Relaxed structures from a DFT study of Ru(acac)2(CO)2 adsorbed on Ru(0001) precovered with 5.7 NH per nm²

They can include metastable forms and reference structures, such as a clean host or a free molecule. Learned potentials proposed many of the starting structures, and made any amorphous part.

A slab (C12H23N9O6Ru101), relaxed in rev-vdW-DF2 with the first 50 atoms held:
151
Lattice="13.5531 0 0 -6.7765 11.7373 0 0 0 27.5" pbc="T T F"
Ru 0 1.565 6
Ru 2.711 1.565 6
Ru 5.421 1.565 6
Ru 8.132 1.565 6
Ru 10.842 1.565 6
Ru -1.355 3.912 6
Ru 1.355 3.912 6
Ru 4.066 3.912 6
Ru 6.777 3.912 6
Ru 9.487 3.912 6
Ru -2.711 6.26 6
Ru 0 6.26 6
Ru 2.711 6.26 6
Ru 5.421 6.26 6
Ru 8.132 6.26 6
Ru -4.066 8.607 6
Ru -1.355 8.607 6
Ru 1.355 8.607 6
Ru 4.066 8.607 6
Ru 6.776 8.607 6
Ru -5.421 10.955 6
Ru -2.711 10.955 6
Ru 0 10.955 6
Ru 2.711 10.955 6
Ru 5.421 10.955 6
Ru 1.355 0.782 8.138
Ru 4.066 0.782 8.138
Ru 6.777 0.782 8.138
Ru 9.487 0.782 8.138
Ru 12.198 0.782 8.138
Ru 0 3.13 8.138
Ru 2.711 3.13 8.138
Ru 5.421 3.13 8.138
Ru 8.132 3.13 8.138
Ru 10.843 3.13 8.138
Ru -1.355 5.477 8.138
Ru 1.355 5.477 8.138
Ru 4.066 5.477 8.138
Ru 6.777 5.477 8.138
Ru 9.487 5.477 8.138
Ru -2.711 7.825 8.138
Ru 0 7.825 8.138
Ru 2.711 7.825 8.138
Ru 5.421 7.825 8.138
Ru 8.132 7.825 8.138
Ru -4.066 10.172 8.138
Ru -1.355 10.172 8.138
Ru 1.355 10.172 8.138
Ru 4.066 10.172 8.138
Ru 6.777 10.172 8.138
Ru 5.407 1.55 10.241
Ru 6.794 3.925 10.236
Ru 9.495 3.914 10.237
Ru 0.006 6.232 10.239
Ru -2.708 10.969 10.218
Ru 5.406 10.967 10.245
Ru -0.019 1.557 10.286
Ru 2.733 1.574 10.267
Ru 8.153 1.564 10.286
Ru 10.844 1.562 10.256
Ru -1.343 3.921 10.292
Ru 1.378 3.922 10.301
Ru 4.062 3.928 10.264
Ru -2.703 6.25 10.254
Ru 8.136 6.245 10.253
Ru 2.704 6.251 10.259
Ru 5.42 6.251 10.288
Ru -4.059 8.614 10.26
Ru -1.359 8.613 10.291
Ru 1.36 8.609 10.292
Ru 4.078 8.635 10.283
Ru 6.781 8.612 10.258
Ru 0.004 10.948 10.315
Ru -5.415 10.956 10.302
Ru 2.737 10.957 10.257
Ru 1.335 0.834 12.341
Ru 6.749 0.852 12.339
Ru 0.02 3.124 12.333
Ru 5.445 3.067 12.27
Ru 5.432 7.821 12.323
Ru 4.072 0.76 12.416
Ru 2.739 3.131 12.434
Ru 8.095 3.138 12.373
Ru 10.835 3.127 12.361
Ru 6.784 5.491 12.398
Ru 9.505 5.467 12.351
Ru -2.746 7.759 12.37
Ru 2.765 7.851 12.367
Ru 8.113 7.874 12.351
Ru 9.459 0.799 12.474
Ru 12.243 0.804 12.469
Ru -1.389 5.441 12.492
Ru 4.132 5.434 12.461
Ru 1.342 5.456 12.451
Ru -0.013 7.886 12.483
Ru -4.103 10.094 12.454
Ru -1.314 10.136 12.481
Ru 1.302 10.121 12.48
Ru 4.055 10.115 12.5
Ru 6.845 10.12 12.456
N 2.75 6.306 13.593
N 10.865 1.655 13.673
N -2.803 6.25 13.705
N -0.009 6.237 13.679
N -2.724 10.925 13.655
N 2.642 10.934 13.695
N 5.501 10.92 13.672
N 8.143 9.31 13.779
N -0.015 9.382 13.816
C 2.901 1.714 13.898
O 6.107 2.369 14.2
O 1.913 1.108 14.427
C 7.322 3.069 14.407
O 4.764 4.882 14.414
C 7.218 4.523 14.51
C 6.064 5.363 14.512
H 2.842 6.234 14.615
H 10.89 1.621 14.699
H -2.785 6.24 14.732
H 0.01 6.229 14.706
H 2.659 10.928 14.723
H 5.512 10.938 14.699
H -2.784 11.022 14.677
H -5.411 9.375 14.804
H -0.004 9.385 14.842
H 8.111 4.996 14.929
H 5.413 7.401 14.894
Ru 4.186 2.962 15.102
H 8.352 1.34 15.172
C 6.109 6.647 15.311
H 7.119 7.077 15.311
C 8.186 2.392 15.448
H 9.161 2.897 15.523
C 2.647 3.621 15.824
O 4.123 1.111 16.051
O 1.696 4.096 16.304
H 5.791 6.431 16.347
H 7.692 2.421 16.436
O 5.361 3.655 16.695
H -1.837 10.507 17.011
C 4.538 0.863 17.236
H -3.496 10.886 17.507
C -2.443 11.164 17.656
C 5.54 3.072 17.816
C 5.148 1.76 18.125
H 7.223 4.247 18.426
H -2.16 10.99 18.7
C 6.266 3.902 18.845
H 5.396 1.385 19.117
H 5.671 4.798 19.074
H 6.454 3.347 19.772

A slab (C12H23N9O6Ru101), relaxed in rev-vdW-DF2 with the first 50 atoms held:
151
Lattice="13.5531 0 0 -6.7765 11.7373 0 0 0 27.5" pbc="T T F"
Ru 0 1.565 6
Ru 2.711 1.565 6
Ru 5.421 1.565 6
Ru 8.132 1.565 6
Ru 10.842 1.565 6
Ru -1.355 3.912 6
Ru 1.355 3.912 6
Ru 4.066 3.912 6
Ru 6.777 3.912 6
Ru 9.487 3.912 6
Ru -2.711 6.26 6
Ru 0 6.26 6
Ru 2.711 6.26 6
Ru 5.421 6.26 6
Ru 8.132 6.26 6
Ru -4.066 8.607 6
Ru -1.355 8.607 6
Ru 1.355 8.607 6
Ru 4.066 8.607 6
Ru 6.776 8.607 6
Ru -5.421 10.955 6
Ru -2.711 10.955 6
Ru 0 10.955 6
Ru 2.711 10.955 6
Ru 5.421 10.955 6
Ru 1.355 0.782 8.138
Ru 4.066 0.782 8.138
Ru 6.777 0.782 8.138
Ru 9.487 0.782 8.138
Ru 12.198 0.782 8.138
Ru 0 3.13 8.138
Ru 2.711 3.13 8.138
Ru 5.421 3.13 8.138
Ru 8.132 3.13 8.138
Ru 10.843 3.13 8.138
Ru -1.355 5.477 8.138
Ru 1.355 5.477 8.138
Ru 4.066 5.477 8.138
Ru 6.777 5.477 8.138
Ru 9.487 5.477 8.138
Ru -2.711 7.825 8.138
Ru 0 7.825 8.138
Ru 2.711 7.825 8.138
Ru 5.421 7.825 8.138
Ru 8.132 7.825 8.138
Ru -4.066 10.172 8.138
Ru -1.355 10.172 8.138
Ru 1.355 10.172 8.138
Ru 4.066 10.172 8.138
Ru 6.777 10.172 8.138
Ru 5.41 1.562 10.247
Ru 1.365 3.923 10.248
Ru 4.067 3.91 10.243
Ru 5.432 6.247 10.25
Ru -0.015 1.555 10.283
Ru 2.733 1.56 10.295
Ru 8.151 1.552 10.288
Ru 10.847 1.552 10.264
Ru -1.355 3.912 10.284
Ru 6.775 3.931 10.292
Ru 9.504 3.922 10.282
Ru -2.713 6.242 10.291
Ru 2.699 6.243 10.292
Ru 0.01 6.259 10.258
Ru 8.131 6.25 10.259
Ru -4.072 8.62 10.287
Ru -1.335 8.608 10.289
Ru 1.342 8.61 10.278
Ru 4.071 8.624 10.284
Ru 6.783 8.605 10.283
Ru -5.416 10.935 10.28
Ru -2.712 10.961 10.257
Ru 0.002 10.951 10.282
Ru 2.721 10.963 10.264
Ru 5.414 10.956 10.26
Ru 1.362 0.776 12.314
Ru 8.135 3.138 12.317
Ru -2.708 7.825 12.314
Ru 2.707 7.817 12.314
Ru 6.803 0.812 12.375
Ru 0.018 3.094 12.373
Ru 2.712 3.142 12.373
Ru 5.416 3.122 12.368
Ru 10.848 3.198 12.418
Ru 9.566 5.431 12.42
Ru -1.439 5.452 12.409
Ru 4.078 5.47 12.371
Ru 5.384 7.832 12.378
Ru 0.003 7.918 12.42
Ru 8.16 7.906 12.409
Ru -4.138 10.127 12.421
Ru -1.293 10.11 12.405
Ru 1.301 10.139 12.407
Ru 6.847 10.128 12.404
Ru 4.064 0.825 12.494
Ru 9.426 0.793 12.502
Ru 12.237 0.837 12.481
Ru 1.393 5.465 12.48
Ru 6.745 5.45 12.49
Ru 4.082 10.107 12.477
N -0.066 6.321 13.606
N 8.219 6.286 13.613
N -2.724 10.866 13.615
N 5.522 10.918 13.638
N 5.507 1.631 13.687
N 10.82 1.668 13.682
N 1.37 3.825 13.68
N 5.329 6.298 13.686
N 2.642 10.87 13.674
H -0.101 6.313 14.631
H 8.231 6.312 14.638
H -2.698 10.836 14.64
H 10.81 1.649 14.711
H 5.527 1.652 14.712
H 1.364 3.827 14.706
H 5.301 6.306 14.711
H 2.675 10.863 14.706
H 5.54 10.935 14.666
H 0.372 11.564 15.036
H 6.254 8.476 15.366
H -0.447 2.427 15.47
H 1.064 1.482 15.622
H 0.351 10.093 16.012
H -5.941 10.98 16.13
C 0.241 11.185 16.067
C 0.164 1.816 16.154
C 6.507 8.603 16.436
H -0.773 11.441 16.403
H 7.604 8.596 16.504
C 6.639 11.1 16.608
C 12.899 0.667 16.673
C 5.944 9.912 16.922
O 2.458 11.244 16.876
C 8.06 0.029 16.976
H 0.451 2.454 17.007
H 6.081 7.772 17.011
O 11.74 0.987 17.128
O 4.83 9.828 17.547
H 6.691 1.469 17.733
C 7.712 1.097 17.816
Ru 3.889 11.463 18.389
C 8.569 1.801 18.68
H 8.671 3.927 18.822
O 9.751 1.452 19.026
H 7.039 3.273 19.13
C 8.11 3.101 19.286
C 2.877 10.376 19.515
C 5.184 11.62 19.716
O 2.262 9.693 20.215
H 8.339 3.115 20.36
O 5.977 11.721 20.551
